Relaxed structures from a DFT study of Mo((CH3)3CN)2(CH3NCH2)(N(CH3)2) adsorbed on Mo(110) precovered with 4.6 CN per nm²

They can include metastable forms and reference structures, such as a clean host or a free molecule. Learned potentials proposed many of the starting structures, and made any amorphous part.

A slab (C20H29Mo101N12), relaxed in rev-vdW-DF2 with the first 50 atoms held:
162
Lattice="13.6343 0 0 -4.5448 12.8545 0 0 0 25" pbc="T T F"
Mo 0 0 6
Mo 2.727 0 6
Mo 5.454 0 6
Mo 8.181 0 6
Mo 10.907 0 6
Mo -0.909 2.571 6
Mo 1.818 2.571 6
Mo 4.545 2.571 6
Mo 7.272 2.571 6
Mo 9.998 2.571 6
Mo -1.818 5.142 6
Mo 0.909 5.142 6
Mo 3.636 5.142 6
Mo 6.363 5.142 6
Mo 9.089 5.142 6
Mo -2.727 7.713 6
Mo 0 7.713 6
Mo 2.727 7.713 6
Mo 5.454 7.713 6
Mo 8.181 7.713 6
Mo -3.636 10.284 6
Mo -0.909 10.284 6
Mo 1.818 10.284 6
Mo 4.545 10.284 6
Mo 7.272 10.284 6
Mo 0.909 1.286 8.226
Mo 3.636 1.286 8.226
Mo 6.363 1.286 8.226
Mo 9.089 1.286 8.226
Mo 11.816 1.286 8.226
Mo 0 3.856 8.226
Mo 2.727 3.856 8.226
Mo 5.454 3.856 8.226
Mo 8.181 3.856 8.226
Mo 10.907 3.856 8.226
Mo -0.909 6.427 8.226
Mo 1.818 6.427 8.226
Mo 4.545 6.427 8.226
Mo 7.272 6.427 8.226
Mo 9.999 6.427 8.226
Mo -1.818 8.998 8.226
Mo 0.909 8.998 8.226
Mo 3.636 8.998 8.226
Mo 6.363 8.998 8.226
Mo 9.089 8.998 8.226
Mo -2.727 11.569 8.226
Mo 0 11.569 8.226
Mo 2.727 11.569 8.226
Mo 5.454 11.569 8.226
Mo 8.181 11.569 8.226
Mo 7.265 2.542 10.43
Mo 12.712 2.552 10.424
Mo 0.919 5.155 10.426
Mo 9.117 5.176 10.42
Mo -2.696 7.733 10.434
Mo 2.718 7.725 10.389
Mo 8.129 7.694 10.431
Mo 9.96 10.248 10.409
Mo 1.847 10.293 10.383
Mo -1.807 12.844 10.384
Mo 6.348 12.841 10.399
Mo 0.012 0.001 10.49
Mo 4.577 2.592 10.451
Mo 9.992 2.588 10.51
Mo -1.806 5.131 10.495
Mo 3.648 5.135 10.475
Mo 6.378 5.14 10.474
Mo -0.006 7.708 10.467
Mo 5.422 7.711 10.462
Mo -0.901 10.277 10.492
Mo 4.532 10.31 10.489
Mo 7.229 10.305 10.477
Mo 0.913 12.814 10.477
Mo 3.669 12.839 10.508
Mo 1.837 2.565 10.552
Mo 9.971 6.466 12.543
Mo 9.012 8.985 12.537
Mo -2.7 11.587 12.526
Mo 6.41 1.229 12.596
Mo 11.836 1.309 12.562
Mo 0.013 3.905 12.582
Mo 8.166 3.883 12.565
Mo 7.231 6.445 12.628
Mo 1.858 6.484 12.562
Mo 4.533 6.481 12.608
Mo 0.935 9.009 12.611
Mo 3.595 9.024 12.61
Mo 0.067 11.566 12.634
Mo 8.133 11.583 12.618
Mo 9.189 1.206 12.665
Mo 3.671 1.316 12.7
Mo 5.487 3.809 12.725
Mo 2.797 3.95 12.75
Mo -1.884 8.969 12.724
Mo 0.906 1.276 12.765
Mo 10.905 3.887 12.815
Mo -0.885 6.473 12.758
Mo 6.273 8.97 12.768
Mo 5.538 11.588 12.876
Mo 2.702 11.468 13.076
C 7.908 2.134 13.95
C -3.206 9.932 13.936
C 2.216 0.283 14.025
C 12.224 2.938 14.024
C 1.467 4.813 14.008
C 9.581 4.856 14.017
N 9.39 10.67 14.013
N -1.265 12.416 14.025
N -0.366 2.219 14.118
C 4.048 2.708 14.123
N 6.885 2.892 14.061
N 0.418 5.508 14.119
N 8.545 5.596 14.077
C -0.268 8.314 14.101
C 5.903 7.312 14.458
N 4.225 3.859 14.578
N -1.278 7.727 14.556
H 4.844 7 14.701
N 5.64 11.477 14.848
H 12.421 0.132 14.941
N 6.165 8.672 14.851
Mo 4.266 10.036 14.926
H 6.591 6.601 14.951
N 2.673 11.303 15.033
H 5.405 0.471 15.064
H 10.199 1.367 15.303
H 1.778 8.036 15.282
H 8.196 8.169 15.264
H 0.031 10.745 15.258
C 7.374 8.784 15.678
H 7.708 9.824 15.699
C 7.64 12.559 15.926
C 5.894 0.298 16.033
H 2.739 6.685 15.958
C 6.151 12.235 16.038
H 8.834 0.523 16.064
C 9.914 0.698 16.128
H 6.751 0.98 16.116
C 2.438 7.743 16.104
H 8.28 11.679 16.067
N 3.605 8.608 16.176
C 0.56 10.767 16.218
C 1.785 11.692 16.179
H 0.851 9.741 16.469
H 12.461 0.458 16.68
H 7.181 8.432 16.706
H 5.168 0.558 16.819
H -0.147 11.127 16.981
H 10.143 1.216 17.073
H 1.861 7.786 17.05
H 4.752 7.166 17.231
C 4.411 8.217 17.324
C 5.957 11.433 17.336
H 6.643 10.58 17.386
H 5.287 8.859 17.451
H 4.929 11.074 17.455
C 2.486 11.558 17.54
H 3.307 12.277 17.647
H 2.86 10.537 17.695
H 6.177 12.082 18.198
H 3.811 8.282 18.252
H 1.754 11.774 18.333

A slab (C20H29Mo101N12), relaxed in rev-vdW-DF2 with the first 50 atoms held:
162
Lattice="13.6343 0 0 -4.5448 12.8545 0 0 0 25" pbc="T T F"
Mo 0 0 6
Mo 2.727 0 6
Mo 5.454 0 6
Mo 8.181 0 6
Mo 10.907 0 6
Mo -0.909 2.571 6
Mo 1.818 2.571 6
Mo 4.545 2.571 6
Mo 7.272 2.571 6
Mo 9.998 2.571 6
Mo -1.818 5.142 6
Mo 0.909 5.142 6
Mo 3.636 5.142 6
Mo 6.363 5.142 6
Mo 9.089 5.142 6
Mo -2.727 7.713 6
Mo 0 7.713 6
Mo 2.727 7.713 6
Mo 5.454 7.713 6
Mo 8.181 7.713 6
Mo -3.636 10.284 6
Mo -0.909 10.284 6
Mo 1.818 10.284 6
Mo 4.545 10.284 6
Mo 7.272 10.284 6
Mo 0.909 1.286 8.226
Mo 3.636 1.286 8.226
Mo 6.363 1.286 8.226
Mo 9.089 1.286 8.226
Mo 11.816 1.286 8.226
Mo 0 3.856 8.226
Mo 2.727 3.856 8.226
Mo 5.454 3.856 8.226
Mo 8.181 3.856 8.226
Mo 10.907 3.856 8.226
Mo -0.909 6.427 8.226
Mo 1.818 6.427 8.226
Mo 4.545 6.427 8.226
Mo 7.272 6.427 8.226
Mo 9.999 6.427 8.226
Mo -1.818 8.998 8.226
Mo 0.909 8.998 8.226
Mo 3.636 8.998 8.226
Mo 6.363 8.998 8.226
Mo 9.089 8.998 8.226
Mo -2.727 11.569 8.226
Mo 0 11.569 8.226
Mo 2.727 11.569 8.226
Mo 5.454 11.569 8.226
Mo 8.181 11.569 8.226
Mo 7.26 2.547 10.432
Mo 12.71 2.553 10.426
Mo 0.918 5.156 10.424
Mo 9.118 5.177 10.421
Mo -2.696 7.735 10.432
Mo 2.717 7.725 10.389
Mo 8.128 7.693 10.431
Mo 9.959 10.249 10.408
Mo 1.847 10.293 10.382
Mo -1.806 12.845 10.385
Mo 6.349 12.841 10.398
Mo 0.009 0.002 10.491
Mo 4.574 2.593 10.452
Mo 9.99 2.585 10.503
Mo -1.805 5.132 10.491
Mo 3.647 5.133 10.479
Mo 6.375 5.141 10.482
Mo -0.007 7.71 10.466
Mo 5.423 7.71 10.463
Mo -0.902 10.278 10.492
Mo 4.532 10.31 10.488
Mo 7.228 10.304 10.476
Mo 0.914 12.815 10.48
Mo 3.673 12.843 10.512
Mo 1.838 2.563 10.551
Mo 9.976 6.473 12.543
Mo 9.01 8.984 12.536
Mo -2.706 11.579 12.523
Mo 6.412 1.236 12.598
Mo 9.173 1.226 12.643
Mo 11.82 1.309 12.562
Mo 0.016 3.906 12.579
Mo 8.172 3.894 12.551
Mo 7.231 6.434 12.636
Mo 1.854 6.488 12.564
Mo 4.529 6.489 12.614
Mo 0.935 9.013 12.609
Mo 3.597 9.022 12.609
Mo 0.062 11.565 12.63
Mo 8.129 11.584 12.617
Mo 3.682 1.327 12.699
Mo -1.886 8.97 12.725
Mo 0.901 1.272 12.759
Mo 5.464 3.821 12.791
Mo 2.775 3.949 12.754
Mo 10.914 3.893 12.806
Mo -0.889 6.475 12.758
Mo 6.273 8.973 12.769
Mo 5.527 11.6 12.866
Mo 2.703 11.464 13.068
C -3.211 9.933 13.938
C 2.212 0.285 14.012
N 7.91 2.15 14.006
C 6.877 2.904 13.984
C 12.222 2.939 14.02
C 1.453 4.822 14.016
C 9.588 4.853 14.011
N 9.384 10.671 14.014
N -1.266 12.422 14.018
N -0.367 2.217 14.105
C 3.999 2.707 14.145
N 0.406 5.513 14.13
N 8.563 5.607 14.086
C -0.267 8.317 14.101
C 5.903 7.323 14.459
N 4.162 3.854 14.613
N -1.278 7.733 14.557
H 4.846 7.006 14.706
N 5.637 11.49 14.838
H 12.418 0.141 14.929
N 6.162 8.685 14.85
Mo 4.264 10.049 14.922
H 5.406 0.488 15.044
H 6.596 6.615 14.95
N 2.669 11.322 15.024
H 0.034 10.753 15.243
H 10.189 1.378 15.258
H 1.773 8.052 15.282
H 8.191 8.185 15.274
C 7.368 8.801 15.683
H 7.7 9.841 15.702
C 7.631 12.579 15.918
C 5.889 0.317 16.018
H 8.821 0.542 16.025
H 2.735 6.703 15.958
C 6.141 12.257 16.023
C 9.9 0.719 16.092
H 6.746 0.999 16.106
C 2.433 7.761 16.104
H 8.269 11.7 16.071
N 3.599 8.627 16.175
C 0.555 10.786 16.206
C 1.779 11.711 16.169
H 0.844 9.762 16.47
H 12.448 0.485 16.666
H 7.17 8.453 16.711
H 5.156 0.579 16.797
H 10.123 1.254 17.029
H 1.857 7.804 17.05
H -0.16 11.154 16.959
H 4.747 7.192 17.239
C 4.403 8.243 17.326
C 5.939 11.467 17.327
H 6.631 10.619 17.39
H 4.913 11.101 17.439
H 5.278 8.887 17.451
C 2.476 11.582 17.532
H 3.295 12.302 17.641
H 2.85 10.562 17.692
H 6.147 12.124 18.185
H 3.802 8.311 18.253
H 1.741 11.799 18.322

A slab (C20H29Mo101N12), relaxed in rev-vdW-DF2 with the first 50 atoms held:
162
Lattice="13.6343 0 0 -4.5448 12.8545 0 0 0 25" pbc="T T F"
Mo 0 0 6
Mo 2.727 0 6
Mo 5.454 0 6
Mo 8.181 0 6
Mo 10.907 0 6
Mo -0.909 2.571 6
Mo 1.818 2.571 6
Mo 4.545 2.571 6
Mo 7.272 2.571 6
Mo 9.998 2.571 6
Mo -1.818 5.142 6
Mo 0.909 5.142 6
Mo 3.636 5.142 6
Mo 6.363 5.142 6
Mo 9.089 5.142 6
Mo -2.727 7.713 6
Mo 0 7.713 6
Mo 2.727 7.713 6
Mo 5.454 7.713 6
Mo 8.181 7.713 6
Mo -3.636 10.284 6
Mo -0.909 10.284 6
Mo 1.818 10.284 6
Mo 4.545 10.284 6
Mo 7.272 10.284 6
Mo 0.909 1.286 8.226
Mo 3.636 1.286 8.226
Mo 6.363 1.286 8.226
Mo 9.089 1.286 8.226
Mo 11.816 1.286 8.226
Mo 0 3.856 8.226
Mo 2.727 3.856 8.226
Mo 5.454 3.856 8.226
Mo 8.181 3.856 8.226
Mo 10.907 3.856 8.226
Mo -0.909 6.427 8.226
Mo 1.818 6.427 8.226
Mo 4.545 6.427 8.226
Mo 7.272 6.427 8.226
Mo 9.999 6.427 8.226
Mo -1.818 8.998 8.226
Mo 0.909 8.998 8.226
Mo 3.636 8.998 8.226
Mo 6.363 8.998 8.226
Mo 9.089 8.998 8.226
Mo -2.727 11.569 8.226
Mo 0 11.569 8.226
Mo 2.727 11.569 8.226
Mo 5.454 11.569 8.226
Mo 8.181 11.569 8.226
Mo 7.263 2.539 10.427
Mo 12.711 2.551 10.421
Mo 0.921 5.156 10.423
Mo 9.112 5.183 10.421
Mo -2.696 7.736 10.435
Mo 2.717 7.728 10.389
Mo 8.129 7.696 10.432
Mo 9.96 10.248 10.408
Mo 1.846 10.294 10.385
Mo -1.809 12.845 10.384
Mo 6.348 12.839 10.398
Mo 0.009 0.001 10.492
Mo 4.578 2.592 10.452
Mo 9.992 2.594 10.504
Mo -1.807 5.131 10.495
Mo 3.649 5.134 10.474
Mo 6.375 5.14 10.48
Mo -0.006 7.709 10.467
Mo 5.422 7.712 10.467
Mo -0.903 10.278 10.493
Mo 4.531 10.311 10.489
Mo 7.23 10.304 10.48
Mo 0.91 12.814 10.479
Mo 3.668 12.84 10.506
Mo 1.836 2.566 10.553
Mo 9.977 6.471 12.546
Mo 9.016 8.97 12.538
Mo -2.705 11.588 12.525
Mo 6.407 1.231 12.6
Mo 11.828 1.314 12.557
Mo 0.004 3.914 12.577
Mo 8.161 3.882 12.555
Mo 1.861 6.485 12.561
Mo 4.516 6.487 12.609
Mo 0.935 9.013 12.61
Mo 3.591 9.033 12.615
Mo 0.06 11.568 12.635
Mo 8.132 11.581 12.618
Mo 9.184 1.204 12.656
Mo 3.664 1.317 12.698
Mo 5.494 3.812 12.732
Mo 2.796 3.949 12.749
Mo 7.218 6.463 12.677
Mo -1.882 8.968 12.725
Mo 0.897 1.28 12.767
Mo 10.891 3.895 12.769
Mo -0.871 6.475 12.755
Mo 6.26 8.985 12.78
Mo 5.535 11.597 12.879
Mo 2.699 11.48 13.075
C 7.915 2.139 13.947
C -3.208 9.93 13.934
C 2.207 0.286 14.023
C 12.201 2.957 14.009
C 1.465 4.811 14.005
C 8.547 5.58 13.969
N 9.387 10.668 14.01
N -1.273 12.418 14.028
N -0.387 2.234 14.099
C 4.047 2.708 14.12
N 6.886 2.886 14.067
N 9.58 4.84 14.088
N 0.414 5.499 14.134
C -0.265 8.315 14.103
C 5.867 7.341 14.463
N 4.225 3.857 14.581
N -1.275 7.726 14.554
H 4.807 7.029 14.701
H 12.425 0.138 14.939
N 6.142 8.696 14.861
Mo 4.253 10.06 14.932
N 5.633 11.497 14.852
H 6.553 6.623 14.952
N 2.66 11.328 15.031
H 5.394 0.495 15.055
H 10.207 1.389 15.295
H 1.76 8.058 15.287
H 8.16 8.166 15.294
H 0.028 10.755 15.254
C 7.345 8.797 15.697
H 7.695 9.832 15.712
C 7.64 12.568 15.926
C 5.88 0.324 16.026
H 2.724 6.711 15.966
C 6.148 12.256 16.038
H 8.84 0.558 16.067
C 9.922 0.725 16.125
H 6.737 1.007 16.111
C 2.419 7.769 16.111
H 8.273 11.683 16.067
N 3.583 8.637 16.183
C 0.549 10.792 16.217
C 1.772 11.719 16.176
H 0.841 9.769 16.484
H 12.469 0.465 16.679
H 7.139 8.458 16.727
H 5.151 0.585 16.809
H -0.165 11.16 16.97
H 10.159 1.246 17.067
H 1.841 7.81 17.055
H 4.734 7.204 17.245
C 4.385 8.253 17.335
C 5.947 11.462 17.34
H 6.628 10.604 17.394
H 5.257 8.901 17.467
H 4.917 11.111 17.458
C 2.473 11.591 17.538
H 3.293 12.312 17.642
H 2.849 10.572 17.697
H 6.171 12.113 18.199
H 3.78 8.314 18.261
H 1.741 11.809 18.33

A slab (C20H29Mo101N12), relaxed in rev-vdW-DF2 with the first 50 atoms held:
162
Lattice="13.6343 0 0 -4.5448 12.8545 0 0 0 25" pbc="T T F"
Mo 0 0 6
Mo 2.727 0 6
Mo 5.454 0 6
Mo 8.181 0 6
Mo 10.907 0 6
Mo -0.909 2.571 6
Mo 1.818 2.571 6
Mo 4.545 2.571 6
Mo 7.272 2.571 6
Mo 9.998 2.571 6
Mo -1.818 5.142 6
Mo 0.909 5.142 6
Mo 3.636 5.142 6
Mo 6.363 5.142 6
Mo 9.089 5.142 6
Mo -2.727 7.713 6
Mo 0 7.713 6
Mo 2.727 7.713 6
Mo 5.454 7.713 6
Mo 8.181 7.713 6
Mo -3.636 10.284 6
Mo -0.909 10.284 6
Mo 1.818 10.284 6
Mo 4.545 10.284 6
Mo 7.272 10.284 6
Mo 0.909 1.286 8.226
Mo 3.636 1.286 8.226
Mo 6.363 1.286 8.226
Mo 9.089 1.286 8.226
Mo 11.816 1.286 8.226
Mo 0 3.856 8.226
Mo 2.727 3.856 8.226
Mo 5.454 3.856 8.226
Mo 8.181 3.856 8.226
Mo 10.907 3.856 8.226
Mo -0.909 6.427 8.226
Mo 1.818 6.427 8.226
Mo 4.545 6.427 8.226
Mo 7.272 6.427 8.226
Mo 9.999 6.427 8.226
Mo -1.818 8.998 8.226
Mo 0.909 8.998 8.226
Mo 3.636 8.998 8.226
Mo 6.363 8.998 8.226
Mo 9.089 8.998 8.226
Mo -2.727 11.569 8.226
Mo 0 11.569 8.226
Mo 2.727 11.569 8.226
Mo 5.454 11.569 8.226
Mo 8.181 11.569 8.226
Mo 2.754 0.029 10.421
Mo 10.904 0.02 10.437
Mo 4.543 2.578 10.442
Mo 12.721 2.571 10.386
Mo 6.347 5.115 10.415
Mo 2.715 7.713 10.389
Mo 8.201 7.71 10.354
Mo -3.627 10.28 10.361
Mo 4.523 10.271 10.424
Mo 8.137 0.024 10.548
Mo 1.796 2.584 10.482
Mo 7.279 2.599 10.463
Mo 9.984 2.583 10.474
Mo -1.794 5.123 10.461
Mo 0.912 5.129 10.486
Mo 3.613 5.168 10.478
Mo 9.089 5.165 10.459
Mo -2.688 7.696 10.508
Mo 0.036 7.692 10.476
Mo 5.486 7.718 10.476
Mo -0.918 10.264 10.477
Mo 1.795 10.294 10.487
Mo 7.264 10.293 10.542
Mo 0.888 12.838 10.47
Mo 9.088 12.832 10.489
Mo 7.351 6.474 12.509
Mo 3.655 8.964 12.509
Mo -2.732 11.5 12.506
Mo 0.899 1.317 12.582
Mo 11.863 1.321 12.577
Mo 3.636 1.39 12.612
Mo 5.376 3.852 12.601
Mo 10.919 3.897 12.553
Mo 4.495 6.451 12.578
Mo 0.869 8.973 12.612
Mo 9.108 8.988 12.551
Mo 5.418 11.595 12.588
Mo 9.134 1.339 12.734
Mo -0.034 3.744 12.746
Mo 10.091 6.381 12.678
Mo 1.847 6.493 12.74
Mo -1.762 8.948 12.655
Mo 6.388 8.982 12.707
Mo 6.346 1.309 12.821
Mo 8.188 3.88 12.773
Mo 2.688 11.482 12.758
Mo -0.009 11.579 12.774
Mo 8.19 11.596 12.765
Mo -0.866 6.365 13.025
Mo 2.676 3.938 13.057
C 6.843 4.895 13.926
N 5.81 5.648 13.94
C -1.41 12.502 13.933
N 2.098 0.39 13.974
C 10.386 0.361 14.009
C 8.795 7.307 13.99
N -3.062 9.871 14.019
C 4.032 10.582 14.003
C 9.525 10.615 13.996
N 7.738 8.033 14.065
N 5.075 9.859 14.07
N 6.888 12.503 14.1
C 7.62 2.141 14.159
C 1.441 12.69 14.161
C 11.994 3.149 14.413
N 8.663 2.636 14.62
N 1.315 11.546 14.631
H 11.279 3.946 14.743
H 11.584 2.195 14.795
Mo 0.89 5.13 14.819
H 0.324 8.381 14.774
N -0.292 3.324 14.873
N 1.969 7.023 14.907
H 1.983 9.155 14.899
N 2.638 3.981 15.023
N -0.844 6.2 14.977
C 1.34 8.308 15.22
H 3.85 6.167 15.324
H 3.842 7.953 15.337
H -0.261 1.262 15.42
H 4.149 1.662 15.418
H 5.402 3.622 15.512
C 3.267 7.046 15.595
H 10.227 5.618 15.688
H -2.78 8.095 15.693
C 0.066 2.246 15.802
H 1.142 2.223 15.937
H -1.173 8.647 16.216
H 2.607 1.394 16.26
C 3.534 1.974 16.277
C 3.358 3.505 16.253
C 4.805 4.023 16.342
C -1.478 6.465 16.293
H 1.198 8.463 16.308
H 4.898 5.112 16.355
C -1.967 7.914 16.406
C 10.941 5.547 16.522
H 11.244 4.498 16.656
H 3.12 7.059 16.695
H -0.43 2.417 16.775
H 4.085 1.695 17.189
H 5.252 3.639 17.272
H -0.093 5.109 17.305
H 0.426 6.83 17.339
H 10.418 5.863 17.438
C -0.441 6.156 17.387
H -2.355 8.089 17.421
C 2.595 3.978 17.502
H 2.522 5.076 17.523
H 1.582 3.556 17.552
H 3.128 3.663 18.412
H -0.889 6.257 18.388

A slab (C8Mo100N8), relaxed in rev-vdW-DF2 with the first 50 atoms held:
116
Lattice="13.6343 0 0 -4.5448 12.8545 0 0 0 25" pbc="T T F"
Mo 0 0 6
Mo 2.727 0 6
Mo 5.454 0 6
Mo 8.181 0 6
Mo 10.907 0 6
Mo -0.909 2.571 6
Mo 1.818 2.571 6
Mo 4.545 2.571 6
Mo 7.272 2.571 6
Mo 9.998 2.571 6
Mo -1.818 5.142 6
Mo 0.909 5.142 6
Mo 3.636 5.142 6
Mo 6.363 5.142 6
Mo 9.089 5.142 6
Mo -2.727 7.713 6
Mo 0 7.713 6
Mo 2.727 7.713 6
Mo 5.454 7.713 6
Mo 8.181 7.713 6
Mo -3.636 10.284 6
Mo -0.909 10.284 6
Mo 1.818 10.284 6
Mo 4.545 10.284 6
Mo 7.272 10.284 6
Mo 0.909 1.286 8.226
Mo 3.636 1.286 8.226
Mo 6.363 1.286 8.226
Mo 9.089 1.286 8.226
Mo 11.816 1.286 8.226
Mo 0 3.856 8.226
Mo 2.727 3.856 8.226
Mo 5.454 3.856 8.226
Mo 8.181 3.856 8.226
Mo 10.907 3.856 8.226
Mo -0.909 6.427 8.226
Mo 1.818 6.427 8.226
Mo 4.545 6.427 8.226
Mo 7.272 6.427 8.226
Mo 9.999 6.427 8.226
Mo -1.818 8.998 8.226
Mo 0.909 8.998 8.226
Mo 3.636 8.998 8.226
Mo 6.363 8.998 8.226
Mo 9.089 8.998 8.226
Mo -2.727 11.569 8.226
Mo 0 11.569 8.226
Mo 2.727 11.569 8.226
Mo 5.454 11.569 8.226
Mo 8.181 11.569 8.226
Mo 12.709 2.549 10.436
Mo 7.263 2.553 10.425
Mo 0.916 5.154 10.428
Mo 9.121 5.173 10.428
Mo -2.691 7.736 10.447
Mo 2.726 7.746 10.421
Mo 8.148 7.68 10.42
Mo 9.973 10.247 10.412
Mo 1.847 10.308 10.419
Mo 4.552 10.286 10.432
Mo -1.817 12.849 10.39
Mo 6.351 12.839 10.403
Mo 8.187 0.004 10.457
Mo 4.57 2.594 10.459
Mo 9.993 2.582 10.52
Mo -1.809 5.134 10.505
Mo 3.652 5.142 10.498
Mo 6.389 5.132 10.478
Mo 0.002 7.716 10.487
Mo 5.438 7.706 10.463
Mo -0.891 10.278 10.522
Mo 7.261 10.281 10.454
Mo -4.54 12.85 10.505
Mo 0.871 12.839 10.45
Mo 1.832 2.561 10.559
Mo 8.996 8.997 12.546
Mo -2.701 11.576 12.539
Mo 6.445 1.243 12.569
Mo 11.82 1.279 12.617
Mo 8.162 3.84 12.577
Mo 0 3.9 12.592
Mo 1.846 6.471 12.591
Mo 4.531 6.45 12.599
Mo 7.202 6.492 12.642
Mo 9.966 6.462 12.554
Mo 3.62 8.985 12.589
Mo 6.304 9.007 12.593
Mo 2.769 11.53 12.577
Mo 5.457 11.531 12.59
Mo 8.095 11.583 12.646
Mo 9.185 1.185 12.696
Mo 3.687 1.304 12.71
Mo -1.894 8.965 12.75
Mo 0.95 9.009 12.684
Mo 0.095 11.572 12.662
Mo 0.911 1.262 12.792
Mo 5.489 3.815 12.76
Mo 2.784 3.924 12.758
Mo 10.891 3.892 12.841
Mo -0.892 6.466 12.775
C 2.239 0.27 14.034
C 7.903 2.1 14.004
C 12.211 2.929 14.043
C 1.462 4.798 14.022
C 9.529 4.874 14.017
N 8.484 5.615 14.027
C -3.234 9.94 13.963
N 9.358 10.671 14.026
N -1.244 12.398 14.046
N -0.39 2.188 14.116
C 4.041 2.695 14.141
N 6.887 2.869 14.096
N 0.417 5.499 14.124
C -0.271 8.316 14.156
N 4.199 3.848 14.588
N -1.29 7.724 14.57
